Relaxed point defects in ZnMgSi2P4 (P2221)

Each is one defect in a periodic cell, named by the atoms that it adds and removes. Nearby atoms may have rearranged, and its site needn't be the most stable one. Unless it was free, the lattice is the bulk crystal's, which may come from another functional.

One P vacancy (Mg8P31Si16Zn8, charge +3), relaxed in r2SCAN+rVV10:
63
Lattice="-11.0289 0 0 -5.5144 10.412 0 -5.5144 0 -11.0221" pbc="T T T"
P -9.81 5.207 -11.02
P -6.804 2.484 -10.82
P -12.336 2.559 -10.844
Si -16.515 3.915 -9.67
Mg -13.768 6.567 -9.668
Zn -16.476 9.135 -9.668
Si -8.288 1.276 -9.634
Si -10.985 3.924 -9.63
Mg -19.296 6.545 -9.645
Zn -11.352 8.904 -9.362
Si -13.513 1.583 -9.275
P -15.279 2.476 -8.417
P -9.68 2.552 -8.426
P -17.701 5.21 -8.294
P -12.199 5.227 -8.279
P -18.015 10.36 -8.261
P -7.073 0.042 -8.193
P -15.198 7.865 -8.103
P -9.681 7.873 -8.1
Zn -10.987 1.301 -6.883
Mg -13.792 3.91 -6.88
Mg -8.264 3.904 -6.898
Si -16.555 6.539 -6.905
Si -11.039 6.532 -6.871
Si -13.819 9.126 -6.855
Si -8.3 9.149 -6.861
Zn -5.567 1.26 -6.809
P -17.914 7.859 -5.688
P -12.378 7.883 -5.656
P -4.046 0.014 -5.516
P -15.397 5.209 -5.511
P -9.858 5.204 -5.516
P -15.074 10.405 -5.504
P -12.376 2.532 -5.374
P -6.883 2.558 -5.33
Si -8.296 1.267 -4.16
Si -2.787 1.294 -4.169
Si -11.031 3.876 -4.159
Zn -16.591 9.156 -4.212
Si -5.522 3.88 -4.116
Mg -13.788 6.508 -4.145
Mg -8.27 6.51 -4.131
Zn -10.984 9.106 -4.146
P -9.671 2.545 -2.918
P -4.169 2.547 -2.915
P -6.985 0.048 -2.762
P -12.196 5.184 -2.752
P -7.07 10.379 -2.83
P -6.675 5.211 -2.733
P -15.275 7.93 -2.595
P -9.677 7.861 -2.595
Zn -11.34 1.512 -1.653
Si -13.516 8.837 -1.737
Zn -5.451 1.273 -1.36
Mg -2.732 3.848 -1.356
Mg -8.261 3.875 -1.376
Si -10.991 6.493 -1.399
Si -8.28 9.141 -1.391
Si -5.494 6.501 -1.348
P -12.335 7.853 -0.173
P -6.808 7.932 -0.194
P -3.997 0 -0.004
P -9.813 5.207 -0.006

One P vacancy (Mg8P31Si16Zn8, charge -3), loosely relaxed in r2SCAN+rVV10:
63
Lattice="-11.0289 0 0 -5.5144 10.412 0 -5.5144 0 -11.0221" pbc="T T T"
P -15.531 5.177 -10.97
P -9.826 5.214 -11.019
P -14.976 0.087 -10.933
P -12.325 2.51 -10.894
P -6.725 2.566 -10.641
Si -11.024 3.866 -9.668
Mg -13.838 6.429 -9.698
Mg -19.284 6.596 -9.669
Zn -16.477 9.044 -9.654
Si -8.235 1.263 -9.627
Zn -11.008 9.182 -9.641
Si -13.719 1.418 -9.438
Si -16.362 3.719 -9.139
P -9.687 2.518 -8.427
P -12.298 5.061 -8.251
P -17.955 10.299 -8.298
P -6.984 0.03 -8.226
P -17.794 5.285 -8.238
P -15.153 7.811 -8.071
P -9.721 7.853 -8.093
Mg -14.278 3.348 -7.449
Zn -5.462 1.661 -7.151
Zn -11.056 1.241 -6.889
Mg -8.263 3.876 -6.883
Si -16.576 6.515 -6.864
Si -11.105 6.476 -6.924
Si -19.292 9.145 -6.891
Si -13.77 9.141 -6.887
P -12.379 7.868 -5.663
P -4.04 0.11 -5.616
P -15.337 5.059 -5.647
P -17.887 7.895 -5.625
P -9.518 0.018 -5.494
P -12.485 2.585 -5.48
P -9.891 5.195 -5.53
P -6.881 2.539 -5.291
Si -13.783 1.299 -4.175
Si -11.108 3.865 -4.196
Mg -13.847 6.469 -4.202
Zn -11.002 9.224 -4.229
Si -8.297 1.321 -4.09
Si -5.499 3.872 -4.132
Mg -8.288 6.513 -4.141
Zn -16.543 9.176 -4.111
P -9.751 2.573 -2.911
P -4.111 2.569 -2.893
P -7.007 0.028 -2.765
P -12.223 5.22 -2.792
P -1.475 0.067 -2.737
P -6.672 5.21 -2.742
P -9.686 7.95 -2.683
P -15.182 7.895 -2.586
Zn -5.46 1.294 -1.388
Si -10.951 6.531 -1.435
Si -5.497 6.549 -1.371
Si -8.255 9.148 -1.414
Zn -11.015 1.33 -1.265
Mg -13.648 3.848 -1.267
Mg -8.347 3.933 -1.291
Si -13.758 9.19 -1.343
P -12.332 7.875 -0.223
P -6.861 7.878 -0.151
P -9.498 10.396 0

One P vacancy (Mg8P31Si16Zn8, charge +1), loosely relaxed in r2SCAN+rVV10:
63
Lattice="-11.0289 0 0 -5.5144 10.412 0 -5.5144 0 -11.0221" pbc="T T T"
P -9.496 0.035 -11.011
P -15.053 0.066 -10.977
P -12.367 2.564 -10.877
P -6.771 2.534 -10.784
Si -11.019 3.896 -9.663
Mg -19.281 6.524 -9.655
Mg -13.762 6.56 -9.651
Zn -16.515 9.172 -9.655
Si -8.253 1.307 -9.609
Si -13.782 1.38 -9.614
Si -16.472 3.928 -9.638
Zn -10.992 9.134 -9.647
P -9.695 2.551 -8.421
P -12.546 0.028 -8.262
P -12.26 5.133 -8.266
P -17.674 5.199 -8.251
P -12.504 10.403 -8.264
P -9.707 7.825 -8.108
P -15.198 7.897 -8.106
Mg -13.998 3.554 -7.27
Zn -11.036 1.285 -6.874
Mg -8.295 3.908 -6.894
Si -16.516 6.54 -6.883
Si -11.088 6.503 -6.89
Si -19.296 9.104 -6.915
Si -13.793 9.147 -6.875
Zn -5.759 1.019 -6.555
P -15.3 5.07 -5.651
P -17.872 7.87 -5.666
P -12.394 7.874 -5.663
P -9.536 0.02 -5.505
P -9.881 5.224 -5.511
P -9.488 10.391 -5.502
P -12.451 2.571 -5.426
P -6.909 2.586 -5.297
Si -11.085 3.894 -4.179
Mg -13.818 6.471 -4.177
Si -13.763 1.287 -4.132
Si -8.313 1.291 -4.097
Si -5.461 3.884 -4.142
Mg -8.28 6.541 -4.137
Zn -16.534 9.144 -4.129
Zn -11.046 9.117 -4.12
P -4.151 2.535 -2.911
P -9.746 2.569 -2.932
P -1.478 0.013 -2.755
P -6.629 5.241 -2.794
P -7.013 0.026 -2.744
P -12.21 5.219 -2.749
P -15.173 7.891 -2.6
P -9.679 7.891 -2.585
Zn -11.023 1.287 -1.379
Zn -5.496 1.284 -1.38
Mg -8.254 3.904 -1.436
Si -11.036 6.56 -1.384
Si -5.482 6.558 -1.383
Si -13.773 9.171 -1.358
Si -8.253 9.156 -1.379
Mg -13.74 3.857 -1.347
P -6.832 7.896 -0.166
P -12.359 7.908 -0.14
P -9.823 5.226 -0.018
P -4.318 5.207 -0.008

One P vacancy (Mg8P31Si16Zn8, charge -1), relaxed in r2SCAN+rVV10:
63
Lattice="-11.0289 0 0 -5.5144 10.412 0 -5.5144 0 -11.0221" pbc="T T T"
P -20.55 10.369 -11.011
P -12.491 2.596 -10.878
P -17.781 2.59 -10.823
Mg -14.251 6.321 -9.963
Si -8.233 1.319 -9.655
Si -16.177 3.845 -9.711
Si -11.084 3.897 -9.664
Mg -19.219 6.503 -9.67
Zn -16.526 9.132 -9.661
Zn -11.072 9.086 -9.662
Si -13.777 1.233 -9.592
P -9.707 2.564 -8.453
P -17.539 5.163 -8.368
P -12.333 5.273 -8.388
P -7.011 -0.001 -8.265
P -15.178 2.408 -8.311
P -18 10.378 -8.253
P -15.187 7.819 -8.144
P -9.677 7.839 -8.133
Mg -8.206 3.916 -6.979
Si -11.091 6.526 -6.954
Zn -11.022 1.295 -6.887
Mg -13.807 3.908 -6.875
Si -16.53 6.52 -6.899
Si -19.299 9.121 -6.894
Si -13.791 9.123 -6.922
Zn -5.54 1.236 -6.834
P -17.89 7.846 -5.683
P -12.391 7.867 -5.686
P -9.878 5.188 -5.596
P -9.543 -0.001 -5.512
P -3.997 0 -5.509
P -15.392 5.225 -5.432
P -6.878 2.548 -5.336
P -12.373 2.57 -5.34
Mg -8.3 6.514 -4.154
Zn -11.058 9.176 -4.185
Si -8.284 1.297 -4.104
Si -2.76 1.3 -4.128
Si -11.013 3.9 -4.125
Si -5.57 3.889 -4.074
Zn -16.542 9.12 -4.142
Mg -13.723 6.501 -4.049
P -9.676 2.594 -2.877
P -4.169 2.569 -2.882
P -7.023 0.001 -2.761
P -1.459 0.037 -2.768
P -12.024 5.262 -2.659
P -9.669 8.003 -2.707
P -6.814 5.153 -2.648
P -15.226 7.851 -2.573
Zn -11.017 1.285 -1.362
Zn -5.563 1.316 -1.358
Mg -13.7 3.915 -1.361
Si -5.579 6.528 -1.361
Si -13.758 9.1 -1.37
Si -8.259 9.178 -1.43
Si -10.68 6.585 -1.302
Mg -8.692 4.083 -1.083
P -12.277 7.842 -0.197
P -6.986 7.813 -0.133
P -3.997 0.044 -0.012
P -4.352 5.208 -0.009

One P vacancy (Mg8P31Si16Zn8, charge +2, atomic moments summing to 0.4 μB), relaxed in r2SCAN+rVV10:
63
Lattice="-11.0289 0 0 -5.5144 10.412 0 -5.5144 0 -11.0221" pbc="T T T"
P -9.83 5.205 -11.017
P -12.354 2.541 -10.86
P -6.821 2.492 -10.828
Si -16.511 3.888 -9.656
Mg -13.775 6.558 -9.665
Si -8.293 1.269 -9.641
Si -11.004 3.894 -9.639
Mg -19.284 6.529 -9.647
Zn -16.506 9.12 -9.645
Si -13.653 1.383 -9.493
Zn -11.324 8.908 -9.383
P -15.23 2.503 -8.419
P -9.681 2.547 -8.425
P -17.695 5.197 -8.281
P -12.193 5.225 -8.285
P -18.004 10.382 -8.259
P -7.064 0.038 -8.204
P -15.187 7.866 -8.094
P -9.667 7.867 -8.102
Zn -10.997 1.295 -6.881
Zn -5.539 1.284 -6.85
Mg -13.773 3.898 -6.898
Mg -8.26 3.89 -6.892
Si -16.541 6.532 -6.898
Si -11.033 6.533 -6.878
Si -13.807 9.131 -6.85
Si -19.304 9.153 -6.876
P -17.9 7.861 -5.687
P -12.367 7.882 -5.656
P -4.041 0.01 -5.528
P -15.367 5.209 -5.509
P -9.853 5.205 -5.517
P -15.066 10.408 -5.496
P -12.371 2.536 -5.367
P -6.865 2.551 -5.33
Si -2.784 1.289 -4.173
Si -11.028 3.882 -4.152
Zn -16.565 9.132 -4.179
Si -8.274 1.262 -4.146
Si -5.511 3.889 -4.121
Mg -13.772 6.524 -4.128
Mg -8.269 6.523 -4.133
Zn -10.988 9.116 -4.141
P -9.663 2.549 -2.921
P -4.164 2.548 -2.923
P -6.98 0.034 -2.759
P -7.064 10.38 -2.826
P -12.194 5.189 -2.746
P -6.674 5.222 -2.741
P -15.232 7.909 -2.592
P -9.68 7.864 -2.589
Zn -11.327 1.513 -1.644
Si -13.638 9.016 -1.539
Zn -5.476 1.292 -1.372
Mg -8.255 3.885 -1.373
Mg -2.745 3.86 -1.359
Si -11.009 6.514 -1.387
Si -5.49 6.523 -1.361
Si -8.287 9.152 -1.385
P -12.349 7.868 -0.16
P -6.822 7.927 -0.191
P -9.83 5.209 -0.003
P -9.532 10.41 0

One P vacancy (Mg8P31Si16Zn8, charge -2, atomic moments summing to 0.4 μB), loosely relaxed in r2SCAN+rVV10:
63
Lattice="-11.0289 0 0 -5.5144 10.412 0 -5.5144 0 -11.0221" pbc="T T T"
P -9.477 0.006 -11.009
P -9.846 5.215 -11.017
P -14.977 0.085 -10.93
P -12.337 2.494 -10.864
P -6.745 2.607 -10.696
Si -11.038 3.868 -9.659
Mg -13.781 6.476 -9.672
Mg -19.342 6.638 -9.682
Zn -16.454 9.061 -9.652
Si -8.221 1.308 -9.623
Zn -10.996 9.185 -9.645
Si -13.719 1.375 -9.415
Si -16.381 3.935 -9.357
P -9.688 2.532 -8.42
P -17.793 5.363 -8.283
P -17.949 10.276 -8.289
P -6.966 0.042 -8.236
P -12.317 5.046 -8.235
P -15.139 7.833 -8.073
P -9.747 7.859 -8.075
Mg -14.357 3.341 -7.503
Zn -11.059 1.242 -6.889
Zn -5.491 1.381 -6.877
Mg -8.258 3.926 -6.921
Si -16.556 6.534 -6.865
Si -11.123 6.47 -6.913
Si -19.276 9.108 -6.888
Si -13.758 9.154 -6.88
P -15.329 5.048 -5.672
P -12.389 7.863 -5.652
P -17.875 7.876 -5.614
P -9.519 0.02 -5.5
P -3.997 0.017 -5.538
P -12.499 2.587 -5.492
P -9.892 5.203 -5.528
P -6.892 2.563 -5.322
Si -13.759 1.293 -4.16
Si -11.111 3.861 -4.209
Si -5.485 3.874 -4.15
Mg -13.855 6.457 -4.206
Zn -11.024 9.162 -4.173
Si -8.295 1.312 -4.106
Mg -8.29 6.507 -4.133
Zn -16.535 9.171 -4.11
P -9.75 2.569 -2.931
P -4.128 2.55 -2.912
P -7.003 0.034 -2.764
P -12.228 5.211 -2.789
P -6.661 5.203 -2.758
P -1.463 0.057 -2.727
P -15.177 7.887 -2.591
P -9.679 7.913 -2.628
Zn -5.465 1.293 -1.375
Si -11.013 6.542 -1.421
Si -5.5 6.549 -1.379
Si -13.769 9.198 -1.354
Si -8.245 9.152 -1.391
Zn -11.005 1.333 -1.271
Mg -13.707 3.85 -1.298
Mg -8.297 3.88 -1.334
P -12.345 7.901 -0.202
P -6.839 7.89 -0.151
P -9.916 5.226 -0.004

One Mg vacancy (Mg7P32Si16Zn8, charge -2), loosely relaxed in r2SCAN+rVV10:
63
Lattice="-11.0289 0 0 -5.5144 10.412 0 -5.5144 0 -11.0221" pbc="T T T"
P -20.57 10.389 -11.014
P -12.381 2.537 -10.867
P -6.843 2.547 -10.853
P -15.267 5.373 -10.866
Si -16.493 3.93 -9.682
Zn -11.111 9.066 -9.686
Si -13.783 1.265 -9.641
Si -8.272 1.28 -9.644
Si -11.073 3.931 -9.622
Mg -8.278 6.515 -9.645
Zn -16.461 9.059 -9.603
P -12.306 5.397 -8.46
P -15.188 2.549 -8.425
P -9.702 2.557 -8.439
P -7.022 0.001 -8.257
P -17.696 5.199 -8.256
P -18.019 10.389 -8.274
P -15.055 7.731 -8.188
P -9.697 7.872 -8.106
Mg -13.734 3.994 -6.987
Si -11.09 6.512 -6.953
Zn -11.029 1.288 -6.894
Zn -5.508 1.282 -6.905
Mg -8.272 3.879 -6.896
Si -16.491 6.571 -6.929
Si -19.293 9.131 -6.9
Si -13.819 9.099 -6.914
P -17.874 7.871 -5.687
P -12.376 7.875 -5.674
P -9.537 0.003 -5.512
P -15.362 5.204 -5.517
P -9.885 5.207 -5.548
P -9.527 10.405 -5.516
P -12.393 2.568 -5.374
P -6.859 2.532 -5.344
Mg -8.284 6.525 -4.155
Si -8.274 1.276 -4.123
Si -2.754 1.277 -4.144
Si -11.026 3.878 -4.144
Si -5.509 3.884 -4.137
Mg -13.781 6.525 -4.115
Zn -16.544 9.14 -4.134
Zn -11.024 9.116 -4.132
P -4.173 2.532 -2.922
P -9.676 2.565 -2.904
P -1.494 -0.001 -2.752
P -6.688 5.206 -2.759
P -12.53 10.402 -2.752
P -12.167 5.202 -2.736
P -15.219 7.864 -2.577
P -9.68 7.868 -2.585
Zn -11.023 1.28 -1.376
Zn -5.511 1.268 -1.364
Mg -2.75 3.872 -1.381
Si -13.787 9.123 -1.371
Mg -8.319 3.973 -1.301
Si -10.975 6.506 -1.322
Si -5.568 6.565 -1.335
Si -8.222 9.085 -1.346
P -12.365 7.868 -0.155
P -7.001 7.715 -0.05
P -4.348 5.19 -0.023
P -9.515 10.4 -0.007

One Mg vacancy (Mg7P32Si16Zn8, charge -1, atomic moments summing to 0.5 μB), relaxed in r2SCAN+rVV10:
63
Lattice="-11.0289 0 0 -5.5144 10.412 0 -5.5144 0 -11.0221" pbc="T T T"
P -20.574 10.391 -11.013
P -6.836 2.549 -10.854
P -12.379 2.555 -10.858
P -15.272 5.391 -10.838
Si -13.784 1.273 -9.651
Si -16.504 3.918 -9.652
Zn -16.506 9.112 -9.663
Zn -11.098 9.054 -9.702
Si -8.273 1.282 -9.645
Si -11.081 3.952 -9.616
Mg -8.292 6.516 -9.648
P -9.71 2.559 -8.451
P -15.187 2.543 -8.419
P -12.318 5.403 -8.435
P -17.726 5.186 -8.253
P -18.022 10.405 -8.273
P -12.527 10.396 -8.278
P -15.172 7.775 -8.191
P -9.698 7.872 -8.108
Mg -13.723 3.974 -6.979
Si -11.065 6.492 -6.953
Zn -11.025 1.296 -6.896
Zn -5.504 1.263 -6.905
Mg -8.291 3.857 -6.886
Si -16.524 6.511 -6.908
Si -19.29 9.126 -6.907
Si -13.773 9.08 -6.928
P -12.362 7.847 -5.684
P -17.862 7.875 -5.692
P -15.357 5.186 -5.517
P -9.868 5.208 -5.528
P -15.051 10.398 -5.535
P -9.521 10.402 -5.516
P -6.848 2.527 -5.35
P -12.378 2.574 -5.367
Si -13.768 1.275 -4.146
Si -8.257 1.267 -4.13
Si -11.012 3.882 -4.128
Si -5.507 3.876 -4.129
Mg -13.778 6.519 -4.112
Mg -8.279 6.537 -4.146
Zn -16.536 9.139 -4.134
Zn -11.023 9.113 -4.14
P -4.164 2.527 -2.924
P -9.664 2.557 -2.892
P -6.681 5.22 -2.762
P -12.519 10.401 -2.752
P -7.006 10.403 -2.753
P -12.164 5.202 -2.719
P -15.211 7.867 -2.585
P -9.682 7.877 -2.579
Zn -11.024 1.269 -1.378
Zn -5.511 1.285 -1.365
Mg -2.757 3.875 -1.372
Si -13.793 9.134 -1.378
Mg -8.284 3.991 -1.297
Si -10.983 6.53 -1.323
Si -5.563 6.579 -1.338
Si -8.217 9.084 -1.343
P -12.381 7.871 -0.162
P -7.009 7.71 -0.051
P -4.359 5.198 -0.022
P -9.51 10.41 -0.017

One Zn vacancy (Mg8P32Si16Zn7, charge -2), loosely relaxed in r2SCAN+rVV10:
63
Lattice="-11.0289 0 0 -5.5144 10.412 0 -5.5144 0 -11.0221" pbc="T T T"
P -9.838 5.231 -11.004
P -15.058 10.298 -10.956
P -6.86 2.542 -10.854
P -12.374 2.518 -10.845
Si -8.285 1.232 -9.684
Mg -19.231 6.628 -9.685
Si -13.77 1.232 -9.597
Si -16.542 3.899 -9.649
Si -11.026 3.876 -9.646
Mg -13.867 6.623 -9.616
Zn -11.032 9.134 -9.649
P -15.204 2.549 -8.438
P -9.684 2.523 -8.437
P -7.011 0.003 -8.258
P -17.701 5.24 -8.268
P -12.217 5.234 -8.294
P -18.031 10.317 -8.309
P -9.684 7.873 -8.097
P -15.274 7.991 -8.119
Zn -11.063 1.204 -6.948
Zn -5.516 1.291 -6.894
Mg -13.789 3.89 -6.898
Mg -8.261 3.884 -6.924
Si -11.036 6.543 -6.896
Si -16.505 6.591 -6.902
Si -13.794 9.106 -6.9
Si -19.302 9.179 -6.895
P -17.913 7.872 -5.67
P -12.361 7.878 -5.658
P -9.521 -0.001 -5.516
P -4.034 0.013 -5.494
P -15.382 5.198 -5.51
P -9.861 5.188 -5.534
P -12.375 2.521 -5.368
P -6.867 2.547 -5.347
Si -11.031 3.862 -4.152
Zn -16.557 9.139 -4.165
Si -8.268 1.267 -4.132
Si -2.76 1.281 -4.126
Si -5.509 3.865 -4.122
Mg -13.792 6.522 -4.139
Mg -8.272 6.509 -4.139
Zn -11.016 9.136 -4.115
P -9.682 2.544 -2.924
P -4.182 2.52 -2.893
P -1.482 0.007 -2.769
P -12.193 5.194 -2.772
P -12.532 10.408 -2.754
P -6.682 5.189 -2.74
P -15.221 7.874 -2.617
P -9.663 7.864 -2.604
Zn -11.023 1.282 -1.371
Mg -8.278 3.872 -1.35
Mg -2.759 3.886 -1.374
Si -5.51 6.54 -1.377
Si -11.068 6.577 -1.385
Si -13.774 9.1 -1.385
Si -8.271 9.172 -1.373
Zn -5.476 1.197 -1.307
P -6.864 7.871 -0.171
P -12.303 7.972 -0.178
P -9.868 5.228 -0.015
P -15.038 10.406 -0.007

One Zn vacancy (Mg8P32Si16Zn7, charge -1, atomic moments summing to 0.5 μB), loosely relaxed in r2SCAN+rVV10:
63
Lattice="-11.0289 0 0 -5.5144 10.412 0 -5.5144 0 -11.0221" pbc="T T T"
P -9.837 5.217 -11.021
P -15.065 10.299 -10.963
P -12.36 2.514 -10.857
P -6.858 2.539 -10.85
Si -8.283 1.225 -9.685
Si -16.528 3.886 -9.652
Si -11.034 3.89 -9.652
Mg -19.248 6.571 -9.659
Zn -11.036 9.13 -9.652
Si -13.779 1.238 -9.65
Mg -13.879 6.655 -9.622
P -9.677 2.538 -8.457
P -15.19 2.529 -8.431
P -7.006 0.003 -8.26
P -17.687 5.212 -8.259
P -12.237 5.246 -8.306
P -18.059 10.388 -8.218
P -9.694 7.854 -8.105
P -15.315 8.023 -8.117
Zn -10.983 1.254 -6.922
Zn -5.519 1.287 -6.895
Mg -13.791 3.899 -6.905
Mg -8.264 3.88 -6.916
Si -11.049 6.53 -6.898
Si -16.509 6.577 -6.896
Si -13.797 9.119 -6.906
Si -8.287 9.109 -6.866
P -12.373 7.876 -5.674
P -17.904 7.849 -5.646
P -9.512 0 -5.5
P -4.027 0.008 -5.511
P -15.372 5.201 -5.505
P -9.864 5.191 -5.536
P -12.38 2.528 -5.375
P -6.863 2.547 -5.352
Zn -16.552 9.14 -4.155
Si -8.262 1.282 -4.126
Si -2.75 1.268 -4.134
Si -11.024 3.869 -4.148
Si -5.504 3.862 -4.127
Mg -13.783 6.523 -4.136
Mg -8.281 6.493 -4.123
Zn -11.027 9.127 -4.131
P -4.171 2.514 -2.907
P -9.682 2.551 -2.918
P -1.477 0.005 -2.771
P -12.188 5.21 -2.755
P -12.526 10.41 -2.762
P -6.673 5.188 -2.743
P -15.219 7.867 -2.618
P -9.664 7.878 -2.606
Zn -11.035 1.296 -1.378
Mg -8.269 3.877 -1.354
Mg -2.75 3.875 -1.381
Si -5.511 6.539 -1.376
Si -11.038 6.59 -1.368
Si -13.79 9.118 -1.403
Si -8.267 9.18 -1.377
Zn -5.466 1.198 -1.325
P -6.864 7.878 -0.177
P -12.361 7.952 -0.166
P -9.853 5.23 -0.005
P -15.057 10.402 -0.021

One Si vacancy (Mg8P32Si15Zn8, charge -4), relaxed in r2SCAN+rVV10:
63
Lattice="-11.0289 0 0 -5.5144 10.412 0 -5.5144 0 -11.0221" pbc="T T T"
P -15.008 0.028 -11.005
P -15.542 5.147 -10.981
P -9.827 5.21 -11.001
P -15.115 10.317 -11.014
P -12.381 2.524 -10.848
P -6.821 2.586 -10.705
Si -8.269 1.286 -9.787
Mg -13.934 6.464 -9.727
Si -11.03 3.87 -9.641
Mg -19.175 6.455 -9.558
Zn -16.552 8.983 -9.649
Zn -11.032 9.179 -9.649
Si -13.785 1.293 -9.522
P -15.244 2.605 -8.623
P -9.666 2.523 -8.455
P -7.05 0.032 -8.29
P -17.531 5.192 -8.278
P -12.24 5.223 -8.288
P -17.978 10.327 -8.275
P -9.673 7.879 -8.116
P -15.198 7.821 -8.029
Zn -5.419 1.369 -7.047
Mg -13.909 3.815 -6.991
Mg -8.162 3.958 -7.009
Zn -11.022 1.274 -6.918
Si -16.667 6.521 -6.857
Si -11.024 6.528 -6.915
Si -19.28 9.142 -6.864
Si -13.777 9.145 -6.913
P -12.368 7.872 -5.682
P -9.853 5.159 -5.552
P -17.89 7.934 -5.577
P -9.51 0.02 -5.508
P -4.026 0.042 -5.543
P -15.381 5.22 -5.488
P -12.394 2.559 -5.385
P -6.844 2.552 -5.375
Zn -11.027 9.182 -4.176
Si -8.262 1.317 -4.135
Si -2.757 1.285 -4.142
Si -11.038 3.87 -4.135
Si -5.5 3.874 -4.125
Mg -13.786 6.52 -4.126
Mg -8.284 6.497 -4.134
Zn -16.542 9.197 -4.097
P -9.698 2.534 -2.899
P -4.159 2.54 -2.892
P -7.034 0.001 -2.762
P -12.187 5.214 -2.768
P -1.507 0.03 -2.732
P -6.696 5.171 -2.72
P -9.701 7.916 -2.673
P -15.21 7.878 -2.585
Zn -5.523 1.257 -1.359
Si -10.891 6.484 -1.381
Si -5.515 6.525 -1.356
Si -8.296 9.127 -1.399
Mg -2.66 3.806 -1.29
Mg -8.384 3.95 -1.273
Si -13.785 9.131 -1.347
Zn -11.124 1.349 -1.247
P -12.379 7.8 -0.228
P -6.877 7.87 -0.152

One Si vacancy (Mg8P32Si15Zn8, charge -3, atomic moments summing to 0.5 μB), relaxed in r2SCAN+rVV10:
63
Lattice="-11.0289 0 0 -5.5144 10.412 0 -5.5144 0 -11.0221" pbc="T T T"
P -15.534 5.147 -10.993
P -9.813 5.195 -10.988
P -15.057 10.379 -11.014
P -12.404 2.531 -10.856
P -6.651 2.495 -10.652
Si -8.213 1.258 -9.69
Mg -13.939 6.472 -9.728
Zn -11.035 9.137 -9.652
Si -13.838 1.265 -9.597
Si -11.03 3.858 -9.639
Mg -19.179 6.483 -9.558
Zn -16.541 9.05 -9.646
P -15.422 2.531 -8.705
P -9.646 2.531 -8.434
P -17.557 5.193 -8.285
P -12.253 5.203 -8.296
P -18.031 10.371 -8.273
P -12.549 10.387 -8.244
P -9.687 7.868 -8.11
P -15.222 7.834 -8.037
Mg -14.012 3.825 -7.078
Zn -5.471 1.327 -6.991
Mg -8.167 3.981 -6.97
Zn -11.038 1.296 -6.911
Si -16.686 6.527 -6.869
Si -11.047 6.519 -6.91
Si -13.803 9.12 -6.882
Si -8.278 9.148 -6.86
P -12.38 7.858 -5.663
P -17.897 7.949 -5.587
P -9.529 0.024 -5.509
P -4.033 0.058 -5.527
P -15.391 5.217 -5.516
P -9.867 5.176 -5.541
P -12.438 2.596 -5.424
P -6.837 2.56 -5.352
Si -11.059 3.878 -4.15
Zn -11.034 9.181 -4.173
Si -13.782 1.314 -4.141
Si -8.26 1.306 -4.14
Si -5.482 3.884 -4.113
Mg -13.79 6.484 -4.129
Mg -8.286 6.516 -4.133
Zn -16.539 9.192 -4.094
P -9.698 2.542 -2.928
P -4.112 2.582 -2.858
P -7.013 0.015 -2.761
P -12.18 5.214 -2.753
P -1.503 0.046 -2.737
P -6.687 5.186 -2.731
P -9.691 7.937 -2.66
P -15.197 7.864 -2.598
Zn -5.506 1.297 -1.363
Si -10.879 6.496 -1.38
Si -5.493 6.513 -1.36
Si -13.754 9.111 -1.376
Si -8.271 9.135 -1.393
Zn -11.045 1.293 -1.31
Mg -8.38 3.968 -1.308
Mg -13.592 3.829 -1.21
P -12.348 7.822 -0.217
P -6.868 7.852 -0.155
P -15.015 10.38 -0.02

One interstitial P atom (Mg8P33Si16Zn8, charge +1), relaxed in r2SCAN+rVV10:
65
Lattice="-11.0289 0 0 -5.5144 10.412 0 -5.5144 0 -11.0221" pbc="T T T"
P -9.601 0.041 -11
P -9.913 5.185 -11.001
P -6.878 2.522 -10.896
P -12.413 2.557 -10.856
Si -13.834 1.312 -9.652
Si -8.305 1.298 -9.659
Si -16.563 3.889 -9.673
Mg -13.814 6.574 -9.674
Zn -11.093 9.169 -9.717
Si -11.08 3.874 -9.619
Mg -8.335 6.531 -9.643
Zn -16.527 9.182 -9.563
P -9.717 2.541 -8.416
P -15.241 2.57 -8.432
P -12.587 0.036 -8.266
P -7.016 0.031 -8.32
P -17.734 5.23 -8.286
P -12.259 5.23 -8.281
P -9.805 7.89 -8.187
P -15.194 7.923 -8.082
Si -8.467 9.227 -7.004
Zn -11.09 1.289 -6.881
Zn -5.582 1.329 -6.934
Mg -13.849 3.932 -6.896
Mg -8.294 3.907 -6.906
Si -11.077 6.542 -6.91
Si -16.56 6.579 -6.921
Si -13.732 9.166 -6.927
P -7.235 7.761 -5.864
P -12.38 7.892 -5.682
P -9.447 0.064 -5.572
P -4.152 0.025 -5.543
P -9.931 5.166 -5.547
P -15.419 5.288 -5.498
P -12.433 2.547 -5.362
P -6.87 2.584 -5.359
Si -2.889 1.327 -4.221
Mg -13.686 6.442 -4.172
Si -8.229 1.309 -4.122
Si -11.061 3.852 -4.137
Si -5.544 3.919 -4.142
Mg -8.462 6.456 -4.064
Zn -11.083 9.139 -4.123
Zn -15.617 8.957 -4.017
P -6.78 8.47 -3.815
P -9.703 2.522 -2.942
P -4.218 2.577 -2.926
P -1.702 0.011 -2.809
P -6.693 5.248 -2.784
P -7.001 0.015 -2.731
P -12.192 5.16 -2.723
P -9.82 7.862 -2.567
P -14.842 7.646 -2.333
Zn -11.033 1.242 -1.435
Zn -5.548 1.321 -1.372
Mg -8.289 3.893 -1.402
Mg -2.803 3.896 -1.37
Si -5.531 6.538 -1.365
Si -8.418 9.139 -1.361
Si -11.093 6.541 -1.319
Si -13.657 9.159 -1.241
P -6.896 7.926 -0.227
P -9.546 0.011 -0.014
P -9.862 5.208 -0.009
P -12.314 7.893 0.001
